Relaxed structures: P-4m2 Si3Ge(112) [diamond structure (110)] on F-43m YPtSb(110)

2 cells of Si3Ge(112) on 3 of YPtSb(110), with [11-1] along [1-1-2]; the film is strained by +3.9% and +3.7% in the plane and −1.8% along its normal. The learned potential PET-MAD placed the film on the substrate, for up to three pairs of terminations. DFT then relaxed up to 6 Å on each side of the interface, with the rest of the substrate held and the rest of the film rigid, and the same atoms of each slab alone.

The interface (Ge24H8Pt30Sb30Si72Y30), relaxed in r2SCAN+rVV10:
194
Lattice="4.6425 6.5655 0 -9.285 6.5655 0 0 0 60.48" pbc="T T F"
Sb -6.965 6.561 7.551
Sb -2.322 6.561 7.551
Sb 2.32 6.561 7.551
Y -2.319 3.272 7.651
Y -6.962 9.838 7.651
Y -2.319 9.838 7.651
Pt -4.64 4.957 7.846
Pt 0.002 4.957 7.846
Pt -4.64 11.523 7.846
Y 0 0.022 9.975
Pt -2.324 1.679 9.955
Sb -0.001 3.266 9.981
Y -4.642 6.588 9.975
Y 0 6.588 9.975
Pt -6.966 8.244 9.955
Pt -2.324 8.244 9.955
Sb -4.643 9.832 9.981
Sb -0.001 9.832 9.981
Y -2.321 3.283 12.293
Y 2.321 3.283 12.293
Pt -4.643 4.924 12.293
Pt 0 4.924 12.293
Sb -6.964 6.566 12.293
Sb -2.321 6.566 12.293
Sb 2.321 6.565 12.293
Y -2.321 9.848 12.293
Pt -4.643 11.49 12.293
Y 0 0 14.614
Pt -2.321 1.641 14.614
Sb -4.643 3.283 14.614
Sb 0 3.283 14.614
Y -4.643 6.566 14.614
Y 0 6.566 14.614
Pt -6.964 8.207 14.614
Pt -2.321 8.207 14.614
Sb -4.643 9.848 14.614
Y -2.321 3.283 16.935
Y 2.321 3.283 16.935
Pt -4.643 4.924 16.935
Pt 0 4.924 16.935
Sb -6.964 6.566 16.935
Sb -2.321 6.566 16.935
Sb 2.321 6.565 16.935
Y -2.321 9.848 16.935
Pt -4.643 11.49 16.935
Y 0 0 19.256
Pt -2.321 1.641 19.256
Sb -4.643 3.283 19.256
Sb 0 3.283 19.256
Y -4.643 6.566 19.256
Y 0 6.566 19.256
Pt -6.964 8.207 19.256
Pt -2.321 8.207 19.256
Sb -4.643 9.848 19.256
Y -2.321 3.283 21.578
Y 2.321 3.283 21.578
Pt -4.643 4.924 21.578
Pt 0 4.924 21.578
Sb -6.964 6.566 21.578
Sb -2.321 6.566 21.578
Sb 2.321 6.565 21.578
Y -2.321 9.848 21.578
Pt -4.643 11.49 21.578
Y 0 0 23.899
Pt -2.321 1.641 23.899
Sb -4.643 3.283 23.899
Sb 0 3.283 23.899
Y -4.643 6.566 23.899
Y 0 6.566 23.899
Pt -6.964 8.207 23.899
Pt -2.321 8.207 23.899
Sb -4.643 9.848 23.899
Y -6.937 9.876 26.149
Y -2.358 9.889 26.136
Pt -4.585 4.897 26.243
Pt -0.034 4.938 26.238
Sb -6.877 6.559 26.189
Sb -2.361 6.572 26.226
Pt -4.641 11.501 26.177
Sb 2.274 6.59 26.279
Y -2.28 3.211 26.38
Y 0.04 0.069 28.386
Pt -6.782 8.078 28.38
Pt -2.465 8.186 28.43
Sb -0.192 9.713 28.38
Sb 0.224 3.26 28.489
Sb -4.659 9.819 28.458
Y -0.289 6.335 28.757
Y -4.577 6.405 28.777
Pt 1.95 8.08 29.2
Ge -2.294 5.007 30.658
Si -2.189 7.532 30.731
Ge -7.579 7.922 30.734
Si -5.354 11.309 30.719
Si 1.697 3.797 30.802
Si 3.646 7.243 30.836
Si -4.592 4.074 30.899
Si 0.262 8.285 31.009
Ge -3.745 8.174 32.536
Si -3.863 10.62 32.521
Si -6.174 4.87 32.552
Si -6.137 7.262 32.587
Si -1.523 4.046 32.736
Ge 0.757 4.857 32.751
Si -1.501 1.608 32.906
Si 0.966 7.283 32.949
Si -5.004 4.052 34.519
Si -0.188 0.75 34.627
Si 2.042 3.989 34.6
Si -2.712 4.868 34.588
Si -2.709 7.294 34.564
Si -7.208 8.136 34.552
Ge -4.942 11.429 34.551
Ge -0.427 8.166 34.65
Ge -1.494 1.591 36.495
Si -1.464 4.049 36.472
Ge -6.137 4.874 36.495
Si 0.826 4.862 36.485
Si -6.107 7.332 36.472
Si 0.849 7.288 36.507
Si -3.816 8.145 36.485
Si -3.794 10.571 36.507
Si -0.317 0.715 38.41
Si -4.96 3.998 38.41
Si 2.012 4.042 38.375
Ge -2.66 4.866 38.398
Si -2.63 7.324 38.375
Ge -7.303 8.149 38.398
Si -0.34 8.137 38.388
Si -4.982 11.42 38.388
Si -1.506 1.564 40.291
Si -1.483 3.99 40.314
Si -6.148 4.847 40.291
Ge 0.816 4.859 40.302
Si -6.126 7.273 40.314
Si 0.846 7.317 40.279
Ge -3.827 8.141 40.302
Si -3.796 10.6 40.279
Si -0.32 0.744 42.182
Si -4.962 4.026 42.182
Si 1.993 3.982 42.217
Si -2.672 4.839 42.195
Si -2.649 7.265 42.217
Si -7.314 8.122 42.195
Ge -0.35 8.134 42.205
Ge -4.993 11.416 42.205
Ge -1.516 1.56 44.108
Si -1.486 4.019 44.085
Ge -6.159 4.843 44.108
Si 0.804 4.831 44.098
Si -6.128 7.301 44.085
Si 0.827 7.257 44.12
Si -3.838 8.114 44.098
Si -3.815 10.54 44.12
Si -0.339 0.684 46.024
Si -4.982 3.967 46.024
Si 1.991 4.011 45.989
Ge -2.682 4.835 46.012
Si -2.652 7.294 45.989
Ge -7.325 8.118 46.012
Si -0.362 8.106 46.002
Si -5.004 11.389 46.002
Si -1.517 1.543 47.902
Si -1.502 3.966 47.928
Si -6.16 4.825 47.902
Ge 0.8 4.838 47.915
Si -6.145 7.249 47.928
Si 0.84 7.298 47.885
Ge -3.842 8.121 47.915
Si -3.803 10.581 47.885
Si -0.315 0.727 49.786
Si -4.957 4.009 49.786
Si 1.995 3.96 49.821
Si -2.689 4.833 49.795
Si -2.647 7.243 49.821
Si -7.331 8.116 49.795
Ge -0.358 8.122 49.816
Ge -5.001 11.405 49.816
Si -1.468 4.004 51.637
Si 0.772 4.835 51.639
Si -6.111 7.287 51.637
Si -3.87 8.118 51.639
Ge -1.538 1.582 51.654
Ge -6.181 4.865 51.654
Si 0.87 7.221 51.667
Si -3.773 10.504 51.667
H 1.386 4.371 52.922
H -2.101 4.46 52.913
H -6.744 7.742 52.913
H -3.257 7.654 52.922
H 0.223 7.675 52.936
H -4.419 10.957 52.936
H -0.852 1.125 52.956
H -5.495 4.408 52.956

The strained slab of P-4m2 Si3Ge(112) [diamond structure (110)] alone (Ge24H8Si72), relaxed in r2SCAN+rVV10:
104
Lattice="4.6425 6.5655 0 -9.285 6.5655 0 0 0 35.84" pbc="T T F"
Ge -2.563 4.766 6.801
Ge -7.205 8.049 6.801
Si -0.346 8.173 7.036
Si -4.989 11.456 7.036
Si -0.031 0.58 7.595
Si 2.303 3.779 7.572
Si -4.674 3.862 7.596
Si -2.34 7.062 7.573
Si -1.568 1.657 8.921
Si -1.54 4.042 8.896
Si -6.21 4.94 8.921
Ge 0.73 4.904 8.891
Si -6.183 7.325 8.896
Si 0.863 7.329 8.864
Ge -3.913 8.186 8.891
Si -3.78 10.611 8.864
Si -0.281 0.75 10.766
Si -4.924 4.033 10.767
Si 2.012 3.999 10.803
Si -2.652 4.865 10.803
Si -2.63 7.282 10.803
Si -7.294 8.148 10.803
Ge -0.323 8.135 10.801
Ge -4.966 11.418 10.801
Ge -1.488 1.583 12.715
Si -1.457 4.042 12.692
Ge -6.13 4.866 12.715
Si 0.833 4.854 12.705
Si -6.1 7.324 12.692
Si 0.855 7.281 12.727
Si -3.809 8.137 12.705
Si -3.787 10.563 12.727
Si -0.31 0.707 14.63
Si -4.953 3.99 14.63
Si 2.019 4.034 14.595
Ge -2.654 4.859 14.618
Si -2.623 7.317 14.595
Ge -7.296 8.141 14.618
Si -0.333 8.129 14.608
Si -4.976 11.412 14.608
Si -1.499 1.556 16.511
Si -1.477 3.982 16.533
Si -6.142 4.839 16.511
Ge 0.823 4.851 16.521
Si -6.119 7.265 16.533
Si 0.853 7.309 16.498
Ge -3.82 8.134 16.521
Si -3.79 10.592 16.498
Si -0.313 0.736 18.402
Si -4.955 4.019 18.402
Si 2 3.975 18.437
Si -2.665 4.831 18.415
Si -2.643 7.258 18.437
Si -7.308 8.114 18.415
Ge -0.343 8.126 18.425
Ge -4.986 11.409 18.425
Ge -1.509 1.553 20.328
Si -1.479 4.011 20.305
Ge -6.152 4.835 20.328
Si 0.811 4.824 20.318
Si 0.834 7.25 20.34
Si -6.122 7.294 20.305
Si -3.831 8.106 20.318
Si -3.809 10.533 20.34
Si -0.332 0.677 22.243
Si -4.975 3.959 22.243
Si 1.997 4.003 22.208
Ge -2.675 4.828 22.231
Si -2.645 7.286 22.208
Ge -7.318 8.111 22.231
Si -0.355 8.099 22.221
Si -4.997 11.382 22.221
Si -1.511 1.535 24.122
Si -1.495 3.958 24.148
Si -6.153 4.818 24.122
Ge 0.807 4.831 24.135
Si -6.138 7.241 24.148
Si 0.846 7.29 24.105
Ge -3.835 8.113 24.135
Si -3.796 10.573 24.105
Si -0.308 0.719 26.006
Si -4.951 4.002 26.006
Si 2.002 3.953 26.041
Si -2.682 4.825 26.015
Si -2.64 7.235 26.041
Si -7.324 8.108 26.015
Ge -0.352 8.114 26.036
Ge -4.994 11.397 26.036
Ge -1.531 1.574 27.874
Si -1.462 3.996 27.857
Si 0.779 4.827 27.859
Ge -6.174 4.857 27.874
Si 0.876 7.213 27.887
Si -6.104 7.279 27.857
Si -3.864 8.11 27.859
Si -3.766 10.496 27.887
H 1.393 4.364 29.142
H -2.095 4.452 29.133
H -3.25 7.646 29.142
H -6.737 7.735 29.133
H -0.845 1.118 29.175
H -5.488 4.401 29.175
H 0.23 7.667 29.155
H -4.413 10.95 29.155
